Relaxed structures: In0.1875Al0.1875Ga0.625As0.25Sb0.75/AlAs on In0.49Ga0.51As(110)

Each layer is strained to the substrate's lattice, and an alloy is one quasirandom cell.

Bulk In0.1875Al0.1875Ga0.625As0.25Sb0.75, strained in its (110) plane (3 Al, 4 As, 10 Ga, 3 In and 12 Sb atoms), relaxed in r2SCAN+rVV10:
32
Lattice="8.2929 0 0 0 11.728 0 0 0 8.8233" pbc="T T T"
Sb 1.986 4.338 1.123
As 6.305 4.332 1.119
Ga 8.192 5.82 1.111
As 2.061 10.234 1.132
As 6.234 10.236 1.119
Al 4.149 11.564 1.118
Ga 8.291 11.594 1.124
In 4.236 5.894 1.192
Sb 4.17 1.489 3.166
Ga 6.275 2.99 3.182
As 4.16 7.523 3.225
Ga 2.098 8.826 3.18
Ga 6.188 8.858 3.186
Sb 8.274 1.359 3.276
Ga 2.027 2.914 3.283
Sb 8.268 7.298 3.255
In 4.168 6.07 5.387
Ga 8.261 0.004 5.498
In 4.161 0.095 5.522
Sb 2.028 4.344 5.48
Sb 6.269 4.303 5.502
Ga 8.274 5.926 5.508
Sb 1.999 10.148 5.495
Sb 6.278 10.126 5.506
Al 2.051 2.946 7.732
Sb 8.283 1.352 7.755
Sb 8.279 7.287 7.777
Sb 4.157 7.471 7.765
Ga 6.273 8.911 7.85
Sb 4.176 1.479 7.886
Ga 6.268 2.999 7.853
Al 2.02 8.918 7.867

A superlattice of the two layers (38 Al, 40 As, 20 Ga, 6 In and 24 Sb atoms), relaxed in r2SCAN:
128
Lattice="8.2929 0 0 0 11.728 0 0 0 33.3933" pbc="T T T"
Ga 8.2 5.866 1.003
Al 4.143 11.639 0.983
Ga 8.292 11.619 1.031
Sb 1.995 4.343 1.08
As 6.292 4.348 1.074
In 4.226 5.954 1.099
As 2.079 10.235 1.069
As 6.208 10.241 1.06
Sb 4.166 1.523 3.081
Ga 2.098 8.864 3.141
Sb 8.269 1.373 3.214
Ga 6.276 3.035 3.153
Sb 8.268 7.316 3.189
As 4.159 7.546 3.169
Ga 6.186 8.895 3.151
Ga 2.018 2.949 3.262
In 4.166 6.092 5.335
In 4.16 0.13 5.445
Ga 8.259 0.034 5.45
Sb 6.272 4.333 5.469
Sb 2.024 4.368 5.46
Ga 8.276 5.957 5.456
Sb 1.999 10.179 5.454
Sb 6.274 10.155 5.471
Sb 8.283 1.383 7.711
Al 2.051 2.977 7.714
Sb 8.282 7.316 7.728
Sb 4.155 7.485 7.723
Sb 4.175 1.504 7.824
Ga 6.266 3.03 7.812
Al 2.026 8.944 7.819
Ga 6.268 8.935 7.813
Sb 1.983 4.356 9.94
As 6.305 4.361 9.9
Ga 8.194 5.849 9.89
As 2.065 10.266 9.902
As 6.231 10.268 9.903
Al 4.149 11.598 9.889
Ga 8.292 11.621 9.901
In 4.232 5.92 9.989
Sb 4.173 1.506 11.953
Ga 6.278 3.011 11.955
Sb 8.268 7.342 12.027
As 4.164 7.56 12.019
Ga 2.103 8.862 11.952
Ga 6.187 8.907 11.984
Sb 8.27 1.366 12.071
Ga 2.025 2.923 12.105
Sb 6.266 4.352 14.245
In 4.161 6.112 14.185
Ga 8.272 0.031 14.315
In 4.157 0.14 14.331
Sb 2.034 4.374 14.293
Ga 8.285 5.957 14.268
Sb 2.014 10.17 14.271
Sb 6.269 10.152 14.328
Sb 0.01 1.447 16.537
Al 2.049 3.093 16.626
Ga 6.254 3.062 16.586
Sb 0.013 7.275 16.555
Sb 4.148 7.379 16.647
Al 2.049 8.918 16.617
Ga 6.259 8.877 16.64
Sb 4.147 1.557 16.681
As 2.065 4.406 18.704
As 6.233 4.395 18.677
Al 4.153 5.77 18.737
Al 8.292 5.78 18.739
As 2.066 10.277 18.678
As 6.234 10.268 18.683
Al 4.155 11.645 18.749
Al 8.291 11.662 18.723
Al 2.078 2.869 20.639
Al 6.221 2.87 20.628
Al 2.077 8.741 20.626
Al 6.222 8.74 20.629
As 0.002 1.464 20.653
As 4.15 1.454 20.675
As 0.002 7.333 20.653
As 4.15 7.323 20.655
As 2.076 4.388 22.598
As 6.221 4.388 22.596
Al 0.002 5.819 22.612
Al 4.148 5.819 22.616
As 2.075 10.25 22.599
As 6.221 10.251 22.598
Al 0.001 11.679 22.612
Al 4.149 11.678 22.63
As 0.001 1.455 24.577
As 4.148 1.457 24.587
Al 2.073 2.886 24.569
Al 6.221 2.888 24.575
As 0 7.322 24.58
As 4.148 7.326 24.576
Al 2.073 8.753 24.575
Al 6.222 8.753 24.572
As 2.074 4.394 26.53
As 6.219 4.391 26.548
Al 0 5.819 26.547
Al 4.146 5.82 26.536
As 6.221 10.25 26.545
Al 8.292 11.686 26.549
As 2.072 10.252 26.551
Al 4.147 11.683 26.55
As 0 1.474 28.508
As 4.143 1.467 28.508
Al 2.073 2.9 28.5
Al 6.217 2.896 28.526
As 0.001 7.31 28.522
As 4.144 7.311 28.504
Al 2.071 8.746 28.523
Al 6.22 8.737 28.51
As 2.071 4.381 30.485
As 6.218 4.383 30.52
Al 4.146 5.817 30.479
Al 8.288 5.815 30.501
As 2.062 10.265 30.484
As 6.226 10.265 30.454
Al 4.153 11.671 30.454
Al 8.283 11.678 30.456
As 4.153 7.437 32.339
As 4.168 1.417 32.425
As 8.274 1.398 32.447
Al 2.069 2.766 32.372
As 8.27 7.362 32.437
Al 6.225 8.795 32.437
Al 6.228 2.857 32.484
Al 2.056 8.771 32.463
